Relaxed surfaces of FeSn2 (I4/mcm)

Miller indices refer to the conventional cell with roughly a = 6.4 Å, c = 5.2 Å. A slab's termination, or an adsorbate's site, needn't be the most stable one. Unless it was free, the lattice is the bulk crystal's, which may come from another functional.

A (101) slab (12 Fe and 24 Sn atoms), relaxed in PBEsol:
36
Lattice="6.4416 0 0 0 8.3077 0 0 0 25.1618" pbc="T T F"
Sn 1.269 1.47 7.143
Sn 4.49 5.624 7.143
Sn 4.375 0.869 7.644
Sn 1.154 5.023 7.644
Fe 3.162 3.385 7.717
Fe 6.382 7.539 7.717
Sn 5.459 3.316 9.069
Sn 2.238 7.47 9.069
Fe 6.428 0.818 9.577
Fe 3.207 4.972 9.577
Sn 2.137 2.455 9.92
Sn 5.358 6.609 9.92
Sn 4.256 0.862 11.18
Sn 1.035 5.016 11.18
Fe 6.439 2.505 11.595
Fe 3.218 6.659 11.595
Sn 4.275 4.119 11.891
Sn 1.054 8.273 11.891
Sn 2.167 2.507 13.271
Sn 5.388 6.661 13.271
Fe 0.002 4.121 13.567
Fe 3.223 8.275 13.567
Sn 5.406 1.61 13.982
Sn 2.186 5.764 13.982
Sn 1.083 0.017 15.242
Sn 4.304 4.171 15.242
Fe 3.235 1.654 15.585
Fe 0.014 5.808 15.585
Sn 0.982 3.31 16.093
Sn 4.203 7.464 16.093
Fe 3.28 3.241 17.445
Fe 0.059 7.394 17.445
Sn 5.287 1.603 17.518
Sn 2.067 5.757 17.518
Sn 1.952 1.002 18.019
Sn 5.173 5.156 18.019

A (110) slab (12 Fe and 24 Sn atoms), relaxed in PBEsol with the first 12 atoms held:
36
Lattice="5.2463 0 0 0 9.1098 0 0 0 26.4646" pbc="T T F"
Sn 0 0.797 11.695
Sn 0 3.757 11.695
Sn 2.623 5.352 11.695
Sn 2.623 8.312 11.695
Sn 2.623 2.277 13.175
Sn 0 6.832 13.175
Fe 1.312 0 13.972
Fe 3.935 0 13.972
Fe 1.312 4.555 13.972
Fe 3.935 4.555 13.972
Sn 0 2.277 14.77
Sn 2.623 6.832 14.77
Sn 2.623 0.759 7.091
Sn 2.623 3.796 7.091
Sn 0 5.314 7.091
Sn 0 8.351 7.091
Sn 0 2.277 8.553
Sn 2.623 6.832 8.553
Fe 1.312 0 9.456
Fe 3.935 0 9.456
Fe 1.312 4.555 9.456
Fe 3.935 4.555 9.456
Sn 2.623 2.277 10.163
Sn 0 6.832 10.163
Sn 2.623 0.816 16.231
Sn 2.623 3.739 16.231
Sn 0 5.371 16.231
Sn 0 8.294 16.231
Sn 0 2.277 18.04
Sn 2.623 6.832 18.04
Fe 1.312 0 18.411
Fe 3.935 0 18.411
Fe 1.312 4.555 18.411
Fe 3.935 4.555 18.411
Sn 2.623 2.277 19.397
Sn 0 6.832 19.397

A (110) slab (12 Fe and 24 Sn atoms), relaxed in PBEsol:
36
Lattice="5.2463 0 0 0 9.1098 0 0 0 27.9446" pbc="T T F"
Sn 2.623 0.61 7.227
Sn 2.623 3.944 7.227
Sn 0 2.277 8.489
Sn 2.623 6.832 8.454
Fe 1.326 0.02 9.506
Fe 3.92 0.02 9.506
Fe 1.326 4.535 9.505
Fe 3.92 4.535 9.505
Sn 0 6.832 9.925
Sn 2.623 2.277 10.162
Sn 0 0.81 11.707
Sn 0 3.745 11.707
Sn 2.623 5.378 11.712
Sn 2.623 8.288 11.712
Sn 0 6.833 13.104
Sn 2.623 2.278 13.163
Fe 1.312 4.564 13.972
Fe 3.935 4.564 13.972
Fe 1.312 9.103 13.972
Fe 3.935 9.103 13.972
Sn 0 2.278 14.781
Sn 2.623 6.833 14.841
Sn 2.623 0.81 16.238
Sn 2.623 3.745 16.237
Sn 0 5.378 16.233
Sn 0 8.288 16.233
Sn 0 2.277 17.783
Sn 2.623 6.832 18.02
Fe 1.297 0.02 18.439
Fe 3.949 0.02 18.439
Fe 1.297 4.535 18.439
Fe 3.949 4.535 18.439
Sn 2.623 2.277 19.456
Sn 0 6.832 19.49
Sn 0 0.61 20.718
Sn 0 3.944 20.718

A (211) slab (20 Fe and 40 Sn atoms), relaxed in PBEsol:
60
Lattice="8.3077 0 0 1.6816 10.3771 0 0 0 25.643" pbc="T T F"
Sn 7.727 0.8 7.211
Sn 8.568 5.988 7.211
Fe 4.051 4.007 7.435
Fe 4.892 9.196 7.435
Sn 4.054 1.284 7.544
Sn 4.895 6.473 7.544
Sn 1.608 3.066 7.71
Sn 2.449 8.255 7.71
Sn 6.631 3.613 8.086
Sn 7.472 8.802 8.086
Fe 1.673 0.383 8.533
Fe 2.514 5.572 8.533
Fe 8.295 2.028 9.716
Fe 9.136 7.217 9.716
Sn 4.155 3.956 9.985
Sn 4.996 9.144 9.985
Sn 5.792 1.055 10.087
Sn 6.633 6.243 10.087
Sn 0.829 4.533 10.296
Sn 1.67 9.721 10.296
Sn 2.539 1.635 10.703
Sn 3.379 6.823 10.703
Fe 6.67 3.587 10.911
Fe 7.511 8.776 10.911
Fe 4.166 0.002 12.204
Fe 5.006 5.191 12.204
Sn 8.302 1.946 12.415
Sn 9.143 7.135 12.415
Sn 5.048 2.493 12.825
Sn 2.469 4.266 12.818
Sn 5.889 7.682 12.825
Sn 3.31 9.454 12.818
Sn 7.523 4.813 13.228
Sn 8.364 10.001 13.228
Fe 2.511 1.568 13.439
Fe 3.351 6.757 13.439
Fe 0.847 3.172 14.732
Fe 1.688 8.36 14.732
Sn 4.979 5.124 14.94
Sn 5.819 10.313 14.94
Sn 6.688 2.226 15.347
Sn 7.529 7.415 15.347
Sn 0.884 0.515 15.556
Sn 1.725 5.704 15.556
Sn 3.362 2.803 15.658
Sn 4.203 7.992 15.658
Fe 7.53 4.731 15.927
Fe 8.37 9.919 15.927
Fe 5.003 1.187 17.11
Fe 5.844 6.376 17.11
Sn 0.886 3.146 17.557
Sn 1.727 8.334 17.557
Sn 5.909 3.693 17.933
Sn 6.75 8.881 17.933
Sn 2.622 0.286 18.099
Sn 3.463 5.475 18.099
Fe 3.466 2.752 18.208
Fe 4.306 7.94 18.208
Sn 7.257 0.771 18.432
Sn 8.098 5.959 18.432

A (112) slab (20 Fe and 40 Sn atoms), relaxed in PBEsol:
60
Lattice="9.1098 0 0 0 10.5124 0 0 0 24.8498" pbc="T T F"
Sn 6.832 4.768 7.151
Sn 6.832 10.024 7.151
Sn 0.653 3.289 7.758
Sn 3.902 3.289 7.758
Sn 0.653 8.546 7.758
Sn 3.902 8.546 7.758
Fe 4.637 0.721 8.124
Fe 9.028 0.721 8.124
Fe 4.637 5.977 8.124
Fe 9.028 5.977 8.124
Sn 6.832 2.107 8.519
Sn 6.832 7.363 8.519
Sn 2.277 0.636 9.161
Sn 2.277 5.892 9.161
Fe 4.566 1.958 10.196
Fe 9.099 1.958 10.196
Sn 5.348 4.563 10.186
Sn 8.317 4.563 10.186
Fe 4.566 7.214 10.196
Fe 9.099 7.214 10.196
Sn 5.348 9.819 10.186
Sn 8.317 9.819 10.186
Sn 2.277 3.306 10.808
Sn 2.277 8.562 10.808
Sn 6.832 1.931 11.658
Sn 6.832 7.187 11.658
Sn 0.836 0.645 12.425
Sn 3.719 0.645 12.425
Fe 0.016 3.273 12.425
Fe 4.539 3.273 12.425
Sn 0.836 5.901 12.425
Sn 3.719 5.901 12.425
Fe 0.016 8.529 12.425
Fe 4.539 8.529 12.425
Sn 6.832 4.615 13.192
Sn 6.832 9.871 13.192
Sn 2.277 3.239 14.042
Sn 2.277 8.495 14.042
Sn 5.348 1.983 14.663
Sn 8.317 1.983 14.663
Fe 4.566 4.587 14.654
Fe 9.099 4.587 14.654
Sn 5.348 7.239 14.663
Sn 8.317 7.239 14.663
Fe 4.566 9.844 14.654
Fe 9.099 9.844 14.654
Sn 2.277 0.653 15.689
Sn 2.277 5.909 15.689
Sn 6.832 4.439 16.331
Sn 6.832 9.695 16.331
Fe 4.637 0.568 16.725
Fe 9.028 0.568 16.725
Fe 4.637 5.824 16.725
Fe 9.028 5.824 16.725
Sn 0.653 3.256 17.092
Sn 3.902 3.256 17.092
Sn 0.653 8.512 17.092
Sn 3.902 8.512 17.092
Sn 6.832 1.777 17.698
Sn 6.832 7.034 17.698

A (100) slab (8 Fe and 16 Sn atoms), relaxed in PBEsol:
24
Lattice="5.2463 0 0 0 6.4416 0 0 0 26.0355" pbc="T T F"
Sn 0 1.799 7.071
Sn 2.623 4.642 7.071
Fe 1.312 0 8.407
Fe 3.935 0 8.407
Sn 2.623 2.211 9.025
Sn 0 4.23 9.025
Sn 0 1.1 10.387
Sn 2.623 5.342 10.387
Fe 1.312 3.221 11.378
Fe 3.935 3.221 11.378
Sn 2.623 1.042 12.443
Sn 0 5.399 12.443
Sn 0 2.18 13.591
Sn 2.623 4.261 13.591
Fe 1.312 0 14.654
Fe 3.935 0 14.654
Sn 2.623 2.119 15.65
Sn 0 4.322 15.65
Sn 0 1.009 17.011
Sn 2.623 5.433 17.011
Fe 1.312 3.221 17.628
Fe 3.935 3.221 17.628
Sn 2.623 1.422 18.968
Sn 0 5.019 18.968

A (210) slab (16 Fe and 32 Sn atoms), relaxed in PBEsol:
48
Lattice="5.2463 0 0 0 14.4038 0 0 0 25.2987" pbc="T T F"
Sn 0 9.845 7.161
Sn 0 2.213 7.475
Sn 0 6.888 7.542
Fe 1.206 4.51 7.819
Fe 4.04 4.51 7.819
Sn 0 12.858 7.982
Sn 2.623 14.325 8.439
Sn 2.623 6.422 8.937
Sn 2.623 10.93 8.901
Fe 1.279 8.652 9.244
Fe 3.967 8.652 9.244
Sn 2.623 2.836 9.333
Sn 0 4.375 10.141
Sn 0 0.946 10.265
Fe 1.308 12.925 10.449
Fe 3.938 12.925 10.449
Sn 0 10.577 10.533
Sn 0 7.167 11.06
Sn 2.623 8.707 11.559
Sn 2.623 0.433 11.849
Fe 1.34 2.834 11.848
Fe 3.906 2.834 11.848
Sn 2.623 5.316 11.836
Sn 2.623 11.488 12.418
Sn 0 12.999 12.881
Sn 0 9.65 13.449
Sn 0 4.768 13.462
Fe 1.283 7.25 13.45
Fe 3.963 7.25 13.45
Sn 0 1.377 13.739
Sn 2.623 2.917 14.237
Fe 1.315 11.562 14.85
Fe 3.931 11.562 14.85
Sn 2.623 13.91 14.765
Sn 2.623 9.138 15.034
Sn 2.623 5.709 15.157
Sn 0 7.248 15.965
Fe 1.344 1.431 16.054
Fe 3.902 1.431 16.054
Sn 0 3.662 16.361
Sn 0 13.558 16.396
Sn 0 10.163 16.86
Sn 2.623 11.63 17.316
Fe 1.417 5.574 17.479
Fe 3.829 5.574 17.479
Sn 2.623 3.195 17.755
Sn 2.623 7.871 17.824
Sn 2.623 0.238 18.137

A (111) slab (24 Fe and 48 Sn atoms, net moment 0.2 μB), relaxed in PBEsol:
72
Lattice="8.3077 0 0 1.6816 15.237 0 0 0 24.5983" pbc="T T F"
Sn 3.541 2.364 7.1
Sn 3.43 14.842 7.073
Sn 8.238 2.757 7.805
Sn 4.92 10.402 7.854
Sn 5.739 4.483 8.175
Sn 2.364 11.995 8.157
Fe 4.845 12.996 8.245
Fe 5.806 1.814 8.258
Fe 8.205 5.355 8.291
Fe 2.543 9.382 8.284
Sn 9.155 14.916 8.731
Sn 2.466 4.729 8.775
Sn 4.175 7.285 8.805
Sn 7.469 12.271 8.773
Sn 9.03 7.696 8.876
Sn 5.88 15.205 9.161
Fe 4.158 2.749 9.793
Fe 6.646 6.518 9.792
Fe 9.167 10.35 9.768
Fe 3.32 14.126 9.78
Sn 1.696 1.602 9.913
Sn 6.693 9.232 9.9
Sn 6.703 2.031 10.661
Sn 8.3 4.485 10.682
Sn 3.384 9.635 10.686
Sn 5 12.086 10.663
Sn 4.992 4.895 11.148
Sn 1.682 12.51 11.13
Fe 8.302 0.006 11.445
Fe 2.484 3.803 11.447
Fe 5.011 7.621 11.433
Fe 7.496 11.423 11.441
Sn 2.446 6.573 11.598
Sn 7.457 14.17 11.625
Sn 4.131 1.746 12.307
Sn 7.544 6.948 12.308
Sn 9.121 9.359 12.29
Sn 4.226 14.56 12.292
Sn 0.901 2.137 12.973
Sn 5.912 9.734 13
Fe 6.682 1.064 13.153
Fe 0.862 4.883 13.157
Fe 3.347 8.686 13.165
Fe 5.874 12.503 13.151
Sn 6.676 3.796 13.469
Sn 3.366 11.412 13.451
Sn 3.358 4.22 13.936
Sn 4.973 6.671 13.912
Sn 8.366 11.821 13.916
Sn 1.655 14.275 13.938
Sn 1.665 7.074 14.699
Sn 6.662 14.704 14.685
Fe 5.038 2.18 14.818
Fe 7.499 5.957 14.831
Fe 1.711 9.788 14.806
Fe 4.2 13.558 14.805
Sn 2.478 1.101 15.437
Sn 7.636 8.61 15.722
Sn 0.889 4.035 15.825
Sn 4.183 9.021 15.793
Sn 5.892 11.578 15.823
Sn 7.51 1.391 15.867
Fe 5.815 6.924 16.315
Fe 8.46 10.952 16.307
Fe 2.552 14.492 16.34
Fe 3.513 3.31 16.353
Sn 5.994 4.311 16.442
Sn 2.619 11.823 16.424
Sn 3.438 5.904 16.745
Sn 8.428 13.55 16.793
Sn 4.927 1.464 17.526
Sn 4.817 13.943 17.499

A (301) slab (24 Fe and 48 Sn atoms), relaxed in PBEsol:
72
Lattice="6.4416 0 0 0 17.006 0 0 0 26.1531" pbc="T T F"
Sn 4.505 0.551 7.165
Sn 1.284 9.054 7.165
Sn 1.821 2.6 7.898
Fe 3.147 7.361 7.93
Sn 5.042 11.103 7.898
Fe 6.367 15.864 7.93
Sn 1.104 5.682 8.133
Sn 4.325 14.185 8.133
Fe 6.424 1.089 8.813
Fe 3.203 9.592 8.813
Sn 4.41 5.201 8.888
Sn 1.19 13.704 8.888
Sn 5.449 8.105 8.981
Sn 2.228 16.608 8.981
Fe 0.003 3.736 9.657
Fe 3.224 12.239 9.657
Sn 4.248 2.127 9.873
Sn 1.028 10.63 9.873
Sn 2.099 7.706 10.265
Sn 5.32 16.209 10.265
Fe 6.434 6.096 10.649
Fe 3.213 14.599 10.649
Sn 2.228 4.465 10.981
Sn 5.449 12.968 10.981
Sn 1.081 1.635 11.092
Sn 4.302 10.138 11.092
Fe 3.199 0.031 11.62
Fe 6.419 8.534 11.62
Sn 4.268 6.869 12.046
Sn 1.047 15.372 12.046
Sn 5.389 4.023 12.093
Sn 2.168 12.527 12.093
Fe 3.22 2.431 12.548
Fe 6.441 10.934 12.548
Sn 5.392 0.847 13.039
Sn 2.171 9.35 13.039
Sn 1.05 6.424 13.114
Sn 4.271 14.927 13.114
Fe 3.222 4.839 13.606
Fe 0.001 13.342 13.606
Sn 2.174 0.402 14.107
Sn 1.053 3.247 14.06
Sn 5.394 8.905 14.107
Sn 4.273 11.75 14.06
Fe 3.243 7.24 14.533
Fe 0.022 15.743 14.533
Sn 5.361 5.636 15.061
Sn 2.14 14.139 15.061
Sn 4.214 2.805 15.172
Sn 0.993 11.308 15.172
Fe 0.008 1.175 15.504
Fe 3.229 9.678 15.504
Sn 1.121 8.068 15.888
Sn 4.342 16.571 15.888
Sn 2.193 5.143 16.28
Sn 5.414 13.647 16.28
Fe 6.439 3.534 16.496
Fe 3.218 12.037 16.496
Sn 4.213 7.669 17.172
Sn 0.993 16.172 17.172
Sn 2.031 2.069 17.265
Fe 0.018 6.182 17.34
Sn 5.252 10.572 17.265
Fe 3.239 14.685 17.34
Sn 5.337 1.589 18.02
Sn 2.117 10.092 18.02
Fe 0.074 8.413 18.224
Fe 3.295 16.916 18.224
Sn 4.621 4.67 18.255
Sn 1.4 13.173 18.255
Sn 1.937 6.72 18.988
Sn 5.157 15.223 18.988

A (310) slab (20 Fe and 40 Sn atoms), relaxed in PBEsol with the first 24 atoms held:
60
Lattice="5.2463 0 0 0 20.3701 0 0 0 24.4137" pbc="T T F"
Sn 0 6.416 11.163
Sn 0 9.828 11.214
Sn 2.623 16.601 11.163
Sn 2.623 20.013 11.214
Fe 1.312 2.037 11.519
Fe 3.935 2.037 11.519
Fe 1.312 12.222 11.519
Fe 3.935 12.222 11.519
Sn 2.623 4.431 11.825
Sn 0 14.616 11.825
Sn 2.623 7.843 11.876
Sn 0 18.028 11.876
Sn 0 0.305 13.2
Sn 2.623 10.49 13.2
Sn 0 3.717 13.251
Sn 2.623 13.902 13.251
Fe 1.312 6.111 13.556
Fe 3.935 6.111 13.556
Fe 1.312 16.296 13.556
Fe 3.935 16.296 13.556
Sn 2.623 1.732 13.913
Sn 0 8.505 13.862
Sn 0 11.917 13.913
Sn 2.623 18.69 13.862
Sn 0 1.983 7.008
Sn 2.623 12.169 7.008
Fe 1.216 4.198 7.686
Fe 4.03 4.198 7.686
Sn 0 6.598 7.669
Sn 0 9.684 7.729
Fe 1.407 14.383 7.686
Fe 3.84 14.383 7.686
Sn 2.623 16.783 7.669
Sn 2.623 19.869 7.729
Sn 2.623 2.335 9.001
Sn 2.623 5.974 8.996
Sn 0 12.52 9.001
Sn 0 16.159 8.996
Sn 0 0.272 9.563
Fe 1.26 8.145 9.571
Fe 3.986 8.145 9.571
Sn 2.623 10.457 9.563
Fe 1.363 18.33 9.571
Fe 3.883 18.33 9.571
Sn 0 3.755 9.949
Sn 2.623 13.94 9.949
Sn 2.623 4.433 15.304
Sn 0 14.618 15.304
Sn 2.623 7.806 15.418
Fe 1.326 10.126 15.424
Fe 3.92 10.126 15.424
Sn 0 17.991 15.418
Fe 1.297 20.311 15.424
Fe 3.95 20.311 15.424
Sn 0 2.132 15.958
Sn 0 5.877 16.011
Sn 2.623 12.317 15.958
Sn 2.623 16.062 16.011
Sn 0 8.812 17.227
Sn 2.623 18.997 17.227
